Relaxed crystal structures

WAlB (Cmcm), relaxed in r2SCAN+rVV10:
{"group": "Cmcm", "cell": {"a": 3.195, "b": 13.894, "c": 3.103}, "sites": [["W", "4c", 0, 0.4097, 0.25], ["Al", "4c", 0, 0.2001, 0.25], ["B", "4c", 0, 0.0345, 0.25]]}

W2AlB2 (P4/mbm), relaxed in r2SCAN+rVV10:
{"group": "P4/mbm", "cell": {"a": 5.849, "c": 3.153}, "sites": [["W", "4h", 0.1748, 0.6748, 0.5], ["Al", "2a", 0, 0, 0], ["B", "4g", 0.3864, 0.8864, 0]]}

TaAlB4 (P6/mmm), relaxed in r2SCAN+rVV10:
{"group": "P6/mmm", "cell": {"a": 2.989, "c": 6.806}, "sites": [["Ta", "1a", 0, 0, 0], ["Al", "1b", 0, 0, 0.5], ["B", "4h", "1/3", "2/3", 0.2606]]}

TaAlB4 (P6/mmm), relaxed in PBEsol:
{"group": "P6/mmm", "cell": {"a": 2.991, "c": 6.794}, "sites": [["Ta", "1a", 0, 0, 0], ["Al", "1b", 0, 0, 0.5], ["B", "4h", "1/3", "2/3", 0.2583]]}

Re2AlB2 (Cmmm), relaxed in r2SCAN+rVV10:
{"group": "Cmmm", "cell": {"a": 3.035, "b": 11.485, "c": 3.017}, "sites": [["Re", "4j", 0, 0.3618, 0.5], ["Al", "2a", 0, 0, 0], ["B", "4i", 0, 0.2054, 0]]}

Mo2AlB2 (Cmmm), relaxed in r2SCAN+rVV10:
{"group": "Cmmm", "cell": {"a": 3.065, "b": 11.475, "c": 3.127}, "sites": [["Mo", "4j", 0, 0.3565, 0.5], ["Al", "2a", 0, 0, 0], ["B", "4i", 0, 0.2068, 0]]}

W4Al3B4 (Immm), relaxed in r2SCAN+rVV10:
{"group": "Immm", "cell": {"a": 3.081, "b": 3.164, "c": 25.435}, "sites": [["Al", "2a", 0, 0, 0], ["W", "4i", 0, 0, 0.4353], ["B", "4i", 0, 0, 0.0916], ["B", "4j", 0.5, 0, 0.131], ["W", "4j", 0.5, 0, 0.3381], ["Al", "4j", 0.5, 0, 0.2221]]}

W4Al3B4 (Immm), relaxed in PBEsol:
{"group": "Immm", "cell": {"a": 3.081, "b": 3.159, "c": 25.458}, "sites": [["Al", "2a", 0, 0, 0], ["W", "4i", 0, 0, 0.4354], ["B", "4i", 0, 0, 0.0917], ["B", "4j", 0.5, 0, 0.1308], ["W", "4j", 0.5, 0, 0.3384], ["Al", "4j", 0.5, 0, 0.2219]]}

YAlB4 (Pbam), relaxed in r2SCAN+rVV10:
{"group": "Pbam", "cell": {"a": 5.947, "b": 11.523, "c": 3.558}, "sites": [["Y", "4g", 0.1285, 0.1502, 0], ["Al", "4g", 0.1372, 0.4103, 0], ["B", "4h", 0.2891, 0.3129, 0.5], ["B", "4h", 0.3661, 0.4691, 0.5], ["B", "4h", 0.3868, 0.0467, 0.5], ["B", "4h", 0.4735, 0.1923, 0.5]]}

W4Al3B4 (P42/nmc), relaxed in r2SCAN+rVV10:
{"group": "P4_2/nmc", "origin": 1, "cell": {"a": 3.123, "c": 25.421}, "sites": [["Al", "2a", 0, 0, 0], ["W", "4c", 0, 0, 0.4353], ["B", "4c", 0, 0, 0.0916], ["B", "4d", 0, 0.5, 0.1311], ["W", "4d", 0, 0.5, 0.3382], ["Al", "4d", 0, 0.5, 0.2221]]}
